Relaxed structures from a DFT study of the gas-phase ligand exchange GaF3 + BH3 → GaHF2 + BH2F

They can include metastable forms and fragments. Learned potentials proposed many of the starting structures.

The products' complex (1 B, 3 F, 1 Ga and 3 H atoms, singlet), relaxed in ωB97X-D3(BJ):
8
pbc="F F F"
Ga 0.642 -1.093 0.456
F 1.531 -1.758 -0.881
F 0.765 0.831 0.246
F -1.02 -0.448 -0.307
B -0.634 1.037 -0.355
H 0.549 -1.586 1.903
H -0.527 1.379 -1.495
H -1.307 1.638 0.433

An intermediate (1 B, 3 F, 1 Ga and 3 H atoms, singlet), relaxed in ωB97X-D3(BJ):
8
pbc="F F F"
Ga 0.218 0.907 -0.686
F 0.206 0.674 -2.403
F 0.658 2.414 0.045
F 1.147 -0.554 0.179
B -0.24 -0.914 0.696
H -0.331 -0.708 1.868
H -0.648 -1.91 0.18
H -1.008 0.09 0.123
